Relaxed surfaces of WCu2S4 (I-42m)

Miller indices refer to the conventional cell with roughly a = 5.4 Å, c = 9.8 Å. A slab's termination, or an adsorbate's site, needn't be the most stable one. Unless it was free, the lattice is the bulk crystal's, which may come from another functional.

A (001) slab (6 Cu, 12 S and 3 W atoms), relaxed in r2SCAN+rVV10:
21
Lattice="5.3926 0 0 0 5.3926 0 0 0 27.4389" pbc="T T F"
S 4.101 1.291 7.351
S 1.291 4.101 7.351
W 0 0 8.635
Cu 2.696 0 8.646
Cu 0 2.696 8.646
S 1.285 1.285 9.934
S 4.108 4.108 9.934
S 3.985 1.408 12.429
S 1.408 3.985 12.429
Cu 2.696 0 13.719
Cu 0 2.696 13.719
W 2.696 2.696 13.719
S 1.408 1.408 15.009
S 3.985 3.985 15.009
S 4.108 1.285 17.505
S 1.285 4.108 17.505
W 0 0 18.804
Cu 2.696 0 18.793
Cu 0 2.696 18.793
S 1.291 1.291 20.087
S 4.101 4.101 20.087

A (001) slab (8 Cu, 16 S and 4 W atoms), relaxed in r2SCAN+rVV10 with the first 10 atoms held:
28
Lattice="5.3926 0 0 0 5.3926 0 0 0 32.4989" pbc="T T F"
Cu 2.696 0 13.719
Cu 0 2.696 13.719
W 2.696 2.696 13.719
S 1.408 1.408 15.009
S 3.985 3.985 15.009
S 4.104 1.289 17.49
S 1.289 4.104 17.49
W 0 0 18.779
Cu 2.696 0 18.779
Cu 0 2.696 18.779
S 4.101 1.291 7.351
S 1.291 4.101 7.351
W 0 0 8.635
Cu 2.696 0 8.646
Cu 0 2.696 8.646
S 1.285 1.285 9.934
S 4.108 4.108 9.934
S 3.985 1.408 12.429
S 1.408 3.985 12.429
S 1.289 1.289 20.069
S 4.104 4.104 20.069
S 3.981 1.412 22.565
S 1.412 3.981 22.565
Cu 2.696 0 23.853
Cu 0 2.696 23.853
W 2.696 2.696 23.864
S 1.405 1.405 25.147
S 3.988 3.988 25.147
